Relaxed surfaces of InKSb4 (C2)

Miller indices refer to the conventional cell with roughly a = 11.9 Å, b = 5.2 Å, c = 7.6 Å, beta = 110.3°. A slab's termination, or an adsorbate's site, needn't be the most stable one. Unless it was free, the lattice is the bulk crystal's, which may come from another functional.

A (001) slab (4 In, 4 K and 16 Sb atoms), relaxed in r2SCAN+rVV10 with the first 10 atoms held:
24
Lattice="6.4617 0 0 -2.3702 9.4346 0 0 0 29.6968" pbc="T T F"
Sb -0.344 3.581 12.487
Sb 1.701 8.299 12.487
Sb 2.356 1.071 12.714
Sb 4.402 5.789 12.714
K 5.646 1.023 14.848
K 1.23 5.741 14.848
Sb 3.513 3.372 16.983
Sb -0.903 8.09 16.983
Sb 0.729 3.116 17.21
Sb 2.775 7.833 17.21
K 1.297 0.089 8.031
Sb 5.647 2.411 9.933
Sb 1.202 7.159 9.92
Sb 2.863 2.248 10.137
Sb -1.604 6.871 10.113
In 2.053 4.739 11.294
In -2.358 9.404 11.359
In -0.135 5.619 18.345
In 4.378 0.946 18.431
Sb -0.378 9.291 19.548
Sb 3.97 4.426 19.596
Sb 0.239 2.016 19.783
Sb 2.256 6.644 19.756
K -0.935 6.686 21.651

A (001) slab (4 In, 4 K and 16 Sb atoms), relaxed in r2SCAN+rVV10 with the first 10 atoms held:
24
Lattice="5.1418 0 0 0 11.8565 0 0 0 29.6968" pbc="T T F"
Sb 4.564 4.187 12.487
Sb 1.993 10.116 12.487
Sb 3.221 1.736 12.714
Sb 0.65 7.664 12.714
K 1.957 4.772 14.848
K 4.528 10.701 14.848
Sb 0.65 1.881 16.983
Sb 3.221 7.809 16.983
Sb 4.564 5.357 17.21
Sb 1.993 11.286 17.21
K 4.511 1.141 8.061
Sb 0.66 4.217 9.932
Sb 3.241 10.089 9.924
Sb 4.615 7.651 10.089
Sb 1.941 1.746 10.178
In 2.59 5.985 11.266
In 5.112 11.814 11.362
In 2.541 3.658 18.335
In 0.019 9.488 18.43
Sb 4.512 1.871 19.519
Sb 2.044 7.822 19.608
Sb 0.67 5.384 19.773
Sb 3.231 11.256 19.765
K 1.94 2.475 21.636

A (001) slab (2 In, 2 K and 8 Sb atoms), relaxed in r2SCAN+rVV10 with the first 4 atoms held:
12
Lattice="5.1418 0 0 -2.5709 5.9283 0 0 0 27.5623" pbc="T T F"
In 5.134 0 11.314
Sb -0.578 4.187 12.487
Sb 3.221 1.736 12.714
K 1.957 4.772 14.848
K 4.538 1.144 7.884
Sb 0.638 4.205 9.885
Sb 1.983 1.753 10.115
Sb 0.595 1.985 16.814
Sb -0.637 5.458 17.013
In 2.524 3.686 18.315
Sb -0.586 1.995 19.417
Sb 0.605 5.463 19.556

A (11-2) slab (5 In, 5 K and 20 Sb atoms), relaxed in r2SCAN+rVV10 with the first 10 atoms held:
30
Lattice="6.4617 0 0 0.2493 11.0664 0 0 0 29.3691" pbc="T T F"
K 5.721 1.293 12.194
Sb 6.442 8.883 12.377
In 2.373 7.254 12.55
Sb 2.681 10.959 13.806
Sb 5.958 8.108 15.078
Sb 3.174 8.45 15.067
K 3.675 4.922 15.208
Sb 4.147 1.446 15.391
In 0.328 10.884 15.563
Sb 0.386 3.522 16.819
Sb 6.475 3.377 7.976
Sb 0.699 0.805 8.823
K 1.588 8.479 9.097
Sb 1.85 4.999 9.327
In 4.154 3.379 9.722
Sb 3.044 0.681 10.075
Sb 4.698 7.321 10.804
Sb 1.441 4.482 12.122
Sb 5.109 4.818 12.1
Sb 3.655 0.654 18.075
Sb 0.867 1.007 18.082
K 1.436 8.512 18.31
Sb 2.145 5.009 18.45
In 4.56 3.411 18.648
Sb 5.039 6.921 20.291
Sb 1.693 3.896 21.047
K 5.664 0.697 21.228
Sb 5.375 4.249 21.288
In 2.395 6.68 21.412
Sb 0.346 8.444 21.863

A (10-1) slab (4 In, 4 K and 16 Sb atoms), relaxed in r2SCAN+rVV10:
24
Lattice="5.1418 0 0 0 11.877 0 0 0 29.2429" pbc="T T F"
Sb 4.187 6.721 7.882
Sb 0.9 2.684 9.194
K 4.379 10.074 9.301
In 2.895 4.723 9.45
Sb 1.512 7.288 9.614
Sb 2.174 0.656 10.68
Sb 4.866 4.051 11.397
In 0.244 11.792 12.724
Sb 3.445 2.098 12.8
Sb 3.462 9.574 12.789
K 2.228 5.813 13.05
Sb 4.808 7.792 14.471
Sb 2.237 11.198 14.772
K 4.799 1.3 16.193
Sb 0.874 5.015 16.443
In 2.815 7.198 16.519
Sb 0.891 9.416 16.454
Sb 2.296 3.062 17.846
Sb 4.745 6.456 18.563
Sb 4.083 11.702 19.629
In 0.324 2.39 19.793
K 1.808 8.916 19.942
Sb 3.471 4.428 20.049
Sb 1.616 0.392 21.361

A (201) slab (8 In, 8 K and 32 Sb atoms), relaxed in r2SCAN+rVV10 with the first 18 atoms held:
48
Lattice="10.2836 0 0 -2.5709 10.8564 0 0 0 30.9991" pbc="T T F"
Sb -1.921 8.593 13.307
Sb 3.221 8.593 13.307
K 1.957 1.321 13.57
K 7.098 1.321 13.57
Sb 0.65 4.906 13.832
Sb 5.792 4.906 13.832
Sb 1.993 6.914 15.256
Sb 7.135 6.914 15.256
In -0.008 8.999 15.5
In 5.134 8.999 15.5
Sb 4.564 0.228 15.743
Sb 9.706 0.228 15.743
Sb 3.221 2.236 17.167
Sb 8.363 2.236 17.167
K -0.614 5.821 17.429
K 4.528 5.821 17.429
Sb -1.921 9.405 17.692
Sb 3.221 9.405 17.692
Sb 1.955 2.168 7.646
Sb 6.741 1.962 8.011
Sb 4.181 0.895 8.966
Sb 0.678 3.969 9.389
Sb 5.857 4.234 9.492
In 0.947 0.225 9.639
K 7.007 7.923 9.871
Sb 8.133 0.421 9.973
K 1.849 8.398 10.006
Sb 4.576 2.455 11.313
Sb 9.607 2.35 11.413
In 2.509 4.479 11.56
In 7.743 4.582 11.626
Sb -0.519 6.614 11.88
Sb 4.513 6.56 11.877
Sb 7.174 0.53 19.122
Sb 1.961 0.58 19.116
In 5.149 2.54 19.399
In -0.04 2.685 19.411
Sb 7.035 4.768 19.589
Sb 2.016 4.709 19.675
Sb 5.577 6.724 21.009
K 1.782 9.651 20.959
K 7.046 10.115 21.219
In -1.615 6.918 21.315
Sb 3.263 2.92 21.514
Sb 8.426 3.168 21.608
Sb 1.617 6.278 22.013
Sb 4.168 5.203 22.976
Sb -0.601 4.995 23.336
